Relaxed structures: Pm-3m LaSn3(100) on P21/c HfO2(11-1)

4 cells of LaSn3(100) on 2 of HfO2(11-1), with [011] along [101]; the film is strained by −0.6% and −4.1% in the plane and +2.8% along its normal. The learned potential PET-MAD placed the film on the substrate, for up to three pairs of terminations. DFT then relaxed up to 6 Å on each side of the interface, with the rest of the substrate held and the rest of the film rigid, and the same atoms of each slab alone.

The interface (48 Hf, 12 La, 96 O and 36 Sn atoms), relaxed in r2SCAN+rVV10:
192
Lattice="6.7011 0 0 -0.268 13.0119 0 0 0 46.08" pbc="T T F"
O 4.355 2.137 6.763
O 0.871 8.643 6.763
O 1.393 1.304 7.21
O 4.61 7.81 7.21
O 6.086 4.485 7.309
O 2.601 10.991 7.309
O 5.948 0.157 7.713
Hf 6.097 2.254 7.659
O 2.463 6.662 7.713
Hf 2.613 8.76 7.659
O 3.078 4.288 7.872
Hf 4.458 5.872 7.933
O 6.294 10.794 7.872
Hf 0.974 12.378 7.933
Hf 2.988 2.244 8.194
Hf 1.156 5.16 8.219
Hf 6.205 8.75 8.194
Hf 4.373 11.666 8.219
O 3.2 0.106 8.717
O 6.416 6.612 8.717
O 1.008 3.191 8.922
O 4.224 9.697 8.922
O 4.912 2.403 9.254
O 1.428 8.909 9.254
O 4.22 6.134 9.894
O 0.735 12.64 9.894
O 1.455 5.437 10.277
O 4.672 11.943 10.277
O 2.738 2.02 10.494
O 5.955 8.526 10.494
Hf 6.169 6.36 10.818
Hf 2.684 12.866 10.818
O 5.993 4.32 10.973
O 2.509 10.826 10.973
Hf 1.229 3.392 11.057
Hf 4.445 9.898 11.057
Hf 4.686 2.76 11.247
Hf 1.202 9.266 11.247
O 6.627 1.845 11.36
O 3.143 8.351 11.36
Hf 2.943 6.339 11.524
Hf 6.16 12.845 11.524
O 3.189 4.167 11.822
O 6.406 10.673 11.822
O 4.451 0.744 12.031
O 0.967 7.249 12.031
O 4.879 6.458 12.402
O 1.394 12.964 12.402
O 1.018 3.814 13.071
O 4.235 10.32 13.071
O 4.93 3.023 13.441
O 1.446 9.529 13.441
O 2.709 6.116 13.65
O 5.926 12.622 13.65
Hf 2.956 3.932 13.96
Hf 6.173 10.438 13.96
O 2.761 1.908 14.1
O 5.977 8.414 14.1
Hf 4.698 1.02 14.22
Hf 1.214 7.525 14.22
Hf 1.467 0.35 14.391
Hf 4.683 6.856 14.391
O -0.08 5.967 14.511
O 3.136 12.473 14.511
Hf 6.426 3.943 14.651
Hf 2.941 10.449 14.651
O -0.029 1.759 14.961
O 3.188 8.265 14.961
O 4.452 4.853 15.169
O 0.967 11.358 15.169
O 1.662 4.062 15.54
O 4.879 10.568 15.54
O 4.503 1.417 16.209
O 1.018 7.923 16.209
O 1.714 0.626 16.58
O 4.93 7.132 16.58
O 6.194 3.72 16.788
O 2.709 10.225 16.788
Hf 6.441 1.535 17.098
Hf 2.956 8.041 17.098
O 2.761 6.017 17.238
O 5.977 12.523 17.238
Hf 4.698 5.129 17.358
Hf 1.214 11.635 17.358
Hf 1.467 4.459 17.53
Hf 4.683 10.965 17.53
O 3.404 3.57 17.649
O -0.08 10.076 17.649
Hf 3.209 1.546 17.789
Hf 6.426 8.052 17.789
O -0.029 5.868 18.099
O 3.188 12.374 18.099
O 1.235 2.456 18.308
O 4.452 8.962 18.308
O 5.147 1.665 18.678
O 1.662 8.171 18.678
O 4.503 5.526 19.348
O 1.018 12.032 19.348
O 1.708 4.754 19.716
O 4.931 11.236 19.724
O 2.973 1.324 19.924
O 6.197 7.815 19.935
Hf 6.444 5.652 20.249
Hf 2.959 12.143 20.227
O 6.233 3.63 20.365
O 2.759 10.129 20.414
Hf 1.471 2.737 20.471
Hf 4.703 9.228 20.512
Hf 4.935 2.075 20.658
Hf 1.472 8.55 20.694
O 0.175 1.181 20.763
O 3.41 7.666 20.781
Hf 3.208 5.645 20.944
Hf 6.421 12.164 20.93
O 3.44 3.481 21.229
O -0.023 9.951 21.249
O 4.712 0.057 21.45
O 1.239 6.549 21.509
O 1.669 12.374 21.811
O 5.167 5.773 21.862
O 1.288 3.221 22.441
O 4.495 9.573 22.509
O 5.077 2.282 22.795
O 1.744 8.816 22.898
O 6.165 11.843 23.024
O 2.969 5.43 23.091
Hf 3.189 3.268 23.419
Hf 6.421 9.695 23.425
Hf 5.059 0.321 23.598
O 6.304 7.662 23.595
Hf 1.564 6.85 23.73
O 0.329 1.122 23.843
Hf 4.958 6.126 23.846
O 3.438 11.792 23.828
Hf 1.457 12.634 23.777
O 3.128 1.217 24.039
Hf -0.037 3.18 23.968
Hf 3.235 9.811 24.089
O 0.252 5.297 24.22
O 4.778 4.129 24.417
O 3.502 7.562 24.444
O 1.207 10.72 24.529
O 1.885 3.347 25.025
O 5.138 9.827 25.03
Sn 6.363 1.166 26.394
La 3.054 1.699 26.591
Sn 0.599 7.781 26.725
La 0.546 4.632 26.838
La -0.057 10.959 26.781
La 3.91 8.064 26.915
Sn 3.228 11.407 27.223
Sn 3.857 4.865 27.333
Sn 5.329 3.03 29.225
Sn 5.068 12.928 29.163
Sn 1.936 6.399 29.273
Sn 1.886 9.61 29.299
Sn 1.695 12.928 29.326
Sn 1.906 3.047 29.379
Sn 5.372 6.404 29.391
Sn 5.269 9.617 29.407
Sn 0.353 1.514 31.8
La 3.703 1.514 31.8
La 0.286 4.767 31.8
Sn 3.636 4.767 31.8
Sn 0.219 8.02 31.8
La 3.569 8.02 31.8
La 0.152 11.273 31.8
Sn 3.502 11.273 31.8
Sn 1.994 3.141 34.257
Sn 5.345 3.141 34.257
Sn 1.927 6.394 34.257
Sn 5.278 6.394 34.257
Sn 1.86 9.647 34.257
Sn 5.211 9.647 34.257
Sn 1.793 12.9 34.257
Sn 5.144 12.9 34.257
La 3.7 1.521 36.572
La 0.282 4.774 36.572
La 3.566 8.027 36.572
La 0.148 11.28 36.572
Sn 0.354 1.523 37.25
Sn 3.638 4.776 37.25
Sn 0.22 8.029 37.25
Sn 3.504 11.282 37.25
Sn 1.995 3.154 39.379
Sn 5.355 3.154 39.379
Sn 1.938 6.407 39.379
Sn 5.279 6.407 39.379
Sn 1.861 9.659 39.379
Sn 5.221 9.659 39.379
Sn 1.804 12.912 39.379
Sn 5.145 12.912 39.379

The strained slab of Pm-3m LaSn3(100) alone (12 La and 36 Sn atoms), relaxed in r2SCAN+rVV10:
48
Lattice="6.7011 0 0 -0.268 13.0119 0 0 0 25.6" pbc="T T F"
Sn 0.414 1.49 6.452
Sn 3.698 4.743 6.452
Sn 0.28 7.996 6.452
Sn 3.564 11.249 6.452
La 3.764 1.49 6.663
La 0.347 4.742 6.663
La 3.63 7.995 6.663
La 0.213 11.248 6.663
Sn 2.058 3.117 8.94
Sn 5.408 3.116 8.947
Sn 1.99 6.369 8.947
Sn 5.341 6.37 8.94
Sn 1.924 9.623 8.94
Sn 5.274 9.622 8.947
Sn 1.856 12.875 8.947
Sn 5.207 12.876 8.94
Sn 0.416 1.489 11.37
La 3.767 1.489 11.37
La 0.349 4.742 11.37
Sn 3.7 4.742 11.37
Sn 0.282 7.995 11.37
La 3.633 7.995 11.37
La 0.215 11.248 11.37
Sn 3.566 11.248 11.37
Sn 2.058 3.115 13.827
Sn 5.409 3.115 13.827
Sn 1.991 6.369 13.827
Sn 5.342 6.369 13.827
Sn 1.924 9.621 13.827
Sn 5.275 9.621 13.827
Sn 1.857 12.874 13.827
Sn 5.208 12.874 13.827
La 3.764 1.495 16.142
La 0.346 4.748 16.142
La 3.629 8.001 16.142
La 0.212 11.254 16.142
Sn 0.418 1.498 16.821
Sn 3.702 4.751 16.821
Sn 0.284 8.004 16.821
Sn 3.568 11.257 16.821
Sn 2.059 3.128 18.949
Sn 5.419 3.128 18.949
Sn 2.002 6.381 18.949
Sn 5.343 6.381 18.949
Sn 1.925 9.634 18.949
Sn 5.285 9.634 18.949
Sn 1.868 12.887 18.949
Sn 5.209 12.887 18.949

The interface (48 Hf, 12 La, 96 O and 36 Sn atoms), relaxed in r2SCAN+rVV10:
192
Lattice="6.7011 0 0 -0.268 13.0119 0 0 0 46.08" pbc="T T F"
O 4.355 2.137 6.81
O 0.871 8.643 6.81
O 1.393 1.304 7.257
O 4.61 7.81 7.257
O 6.086 4.485 7.356
O 2.601 10.991 7.356
Hf 6.097 2.254 7.706
Hf 2.613 8.76 7.706
O 5.948 0.157 7.76
O 2.463 6.662 7.76
O 3.078 4.288 7.919
O 6.294 10.794 7.919
Hf 4.458 5.872 7.98
Hf 0.974 12.378 7.98
Hf 2.988 2.244 8.241
Hf 6.205 8.75 8.241
Hf 1.156 5.16 8.266
Hf 4.373 11.666 8.266
O 3.2 0.106 8.764
O 6.416 6.612 8.764
O 1.008 3.191 8.969
O 4.224 9.697 8.969
O 4.912 2.403 9.301
O 1.428 8.909 9.301
O 4.22 6.134 9.941
O 0.735 12.64 9.941
O 1.455 5.437 10.324
O 4.672 11.943 10.324
O 2.738 2.02 10.541
O 5.955 8.526 10.541
Hf 6.169 6.36 10.865
Hf 2.684 12.866 10.865
O 5.993 4.32 11.02
O 2.509 10.826 11.02
Hf 1.229 3.392 11.104
Hf 4.445 9.898 11.104
Hf 4.686 2.76 11.294
Hf 1.202 9.266 11.294
O 6.627 1.845 11.407
O 3.143 8.351 11.407
Hf 2.943 6.339 11.571
Hf 6.16 12.845 11.571
O 3.189 4.167 11.87
O 6.406 10.673 11.87
O 4.451 0.744 12.078
O 0.967 7.249 12.078
O 4.879 6.458 12.449
O 1.394 12.964 12.449
O 1.018 3.814 13.118
O 4.235 10.32 13.118
O 4.93 3.023 13.489
O 1.446 9.529 13.489
O 2.709 6.116 13.697
O 5.926 12.622 13.697
Hf 2.956 3.932 14.007
Hf 6.173 10.438 14.007
O 2.761 1.908 14.147
O 5.977 8.414 14.147
Hf 4.698 1.02 14.267
Hf 1.214 7.525 14.267
Hf 1.467 0.35 14.438
Hf 4.683 6.856 14.438
O -0.08 5.967 14.558
O 3.136 12.473 14.558
Hf 6.426 3.943 14.698
Hf 2.941 10.449 14.698
O -0.029 1.759 15.008
O 3.188 8.265 15.008
O 4.452 4.853 15.217
O 0.967 11.358 15.217
O 1.662 4.062 15.587
O 4.879 10.568 15.587
O 4.503 1.417 16.256
O 1.018 7.923 16.256
O 1.714 0.626 16.627
O 4.93 7.132 16.627
O 6.194 3.72 16.836
O 2.709 10.225 16.836
Hf 6.441 1.535 17.145
Hf 2.956 8.041 17.145
O 2.761 6.017 17.286
O 5.977 12.523 17.286
Hf 4.698 5.129 17.405
Hf 1.214 11.635 17.405
Hf 1.467 4.459 17.577
Hf 4.683 10.965 17.577
O 3.404 3.57 17.696
O -0.08 10.076 17.696
Hf 3.209 1.546 17.837
Hf 6.426 8.052 17.837
O -0.029 5.868 18.146
O 3.188 12.374 18.146
O 1.235 2.456 18.355
O 4.452 8.962 18.355
O 5.147 1.665 18.726
O 1.662 8.171 18.726
O 4.503 5.526 19.395
O 1.018 12.032 19.395
O 1.706 4.745 19.774
O 4.922 11.252 19.774
O 2.976 1.32 19.977
O 6.192 7.826 19.976
Hf 6.433 5.651 20.287
Hf 2.948 12.156 20.289
O 6.233 3.633 20.432
O 2.749 10.139 20.431
Hf 1.472 2.731 20.55
Hf 4.689 9.238 20.551
Hf 4.945 2.072 20.72
Hf 1.46 8.581 20.718
O 0.176 1.171 20.813
O 3.391 7.677 20.812
Hf 3.212 5.654 20.978
Hf 6.429 12.158 20.98
O 3.44 3.461 21.288
O -0.044 9.969 21.286
O 4.715 0.053 21.53
O 1.229 6.561 21.528
O 5.153 5.853 21.884
O 1.669 12.353 21.888
O 1.263 3.106 22.544
O 4.483 9.613 22.542
O 5.173 2.301 22.866
O 1.686 8.812 22.862
O 2.955 5.374 23.073
O 6.175 11.883 23.078
Hf 3.222 3.222 23.456
Hf 6.444 9.729 23.458
Hf 5.019 0.3 23.634
Hf 1.534 6.804 23.627
O 3.098 1.2 23.803
O 6.324 7.707 23.824
Hf 4.928 6.148 23.878
Hf 1.442 12.65 23.885
O 0.225 5.284 24.025
O 3.442 11.792 24.027
Hf -0.016 3.227 24.119
Hf 3.199 9.734 24.118
O 0.18 1.054 24.333
O 3.399 7.565 24.309
O 4.74 4.17 24.474
O 1.257 10.669 24.491
O 1.876 3.328 25.049
O 5.102 9.841 25.034
Sn 2.005 6.331 27.035
Sn 2.296 2.94 27.053
Sn 5.37 2.948 27.126
Sn 5.2 6.401 27.147
Sn 5.325 9.603 27.081
Sn 5.131 12.895 27.1
Sn 2.058 9.439 27.195
Sn 1.974 12.832 27.17
Sn 0.32 4.734 29.217
Sn 3.572 7.868 29.45
Sn 0.341 11.254 29.525
Sn 3.904 1.362 29.566
La 0.523 1.464 29.689
La 3.703 4.644 29.696
La 0.263 7.972 29.688
La 3.66 11.154 29.707
Sn 2.097 3.054 32.054
Sn 5.447 3.054 32.054
Sn 2.03 6.307 32.054
Sn 5.38 6.307 32.054
Sn 1.963 9.56 32.054
Sn 5.313 9.56 32.054
Sn 1.896 12.813 32.054
Sn 5.246 12.813 32.054
La 0.455 1.427 34.511
Sn 3.805 1.427 34.511
Sn 0.388 4.68 34.511
La 3.739 4.68 34.511
La 0.321 7.933 34.511
Sn 3.671 7.933 34.511
Sn 0.254 11.186 34.511
La 3.604 11.186 34.511
Sn 2.092 3.059 36.889
Sn 5.451 3.065 36.897
Sn 2.034 6.318 36.897
Sn 5.375 6.312 36.889
Sn 1.958 9.565 36.889
Sn 5.317 9.571 36.897
Sn 1.9 12.824 36.897
Sn 5.241 12.818 36.889
La 0.44 1.424 39.217
Sn 3.793 1.424 39.223
Sn 0.375 4.677 39.223
La 3.724 4.677 39.217
La 0.306 7.93 39.217
Sn 3.659 7.93 39.223
Sn 0.241 11.183 39.223
La 3.59 11.183 39.217

The strained slab of Pm-3m LaSn3(100) alone (12 La and 36 Sn atoms), relaxed in r2SCAN+rVV10:
48
Lattice="6.7011 0 0 -0.268 13.0119 0 0 0 25.6" pbc="T T F"
Sn 5.465 3.073 6.633
Sn 2.047 6.326 6.633
Sn 5.331 9.579 6.633
Sn 1.913 12.832 6.633
Sn 2.121 3.073 6.661
Sn 5.405 6.326 6.661
Sn 1.987 9.579 6.661
Sn 5.271 12.832 6.661
Sn 3.824 1.442 8.832
Sn 0.407 4.695 8.832
Sn 3.69 7.948 8.832
Sn 0.273 11.201 8.832
La 0.474 1.443 9.464
La 3.757 4.696 9.464
La 0.34 7.949 9.464
La 3.623 11.202 9.464
Sn 2.115 3.067 11.773
Sn 5.466 3.067 11.773
Sn 2.049 6.32 11.773
Sn 5.399 6.32 11.773
Sn 1.982 9.573 11.773
Sn 5.332 9.573 11.773
Sn 1.915 12.826 11.773
Sn 5.265 12.826 11.773
La 0.474 1.44 14.23
Sn 3.824 1.44 14.23
Sn 0.407 4.693 14.23
La 3.757 4.693 14.23
La 0.34 7.946 14.23
Sn 3.69 7.946 14.23
Sn 0.273 11.199 14.23
La 3.623 11.199 14.23
Sn 2.111 3.072 16.607
Sn 5.47 3.078 16.616
Sn 2.053 6.331 16.616
Sn 5.394 6.325 16.607
Sn 1.976 9.578 16.607
Sn 5.336 9.584 16.616
Sn 1.918 12.837 16.616
Sn 5.26 12.831 16.607
La 0.459 1.437 18.936
Sn 3.811 1.437 18.942
Sn 0.394 4.69 18.942
La 3.743 4.69 18.936
La 0.325 7.943 18.936
Sn 3.677 7.943 18.942
Sn 0.26 11.196 18.942
La 3.609 11.196 18.936
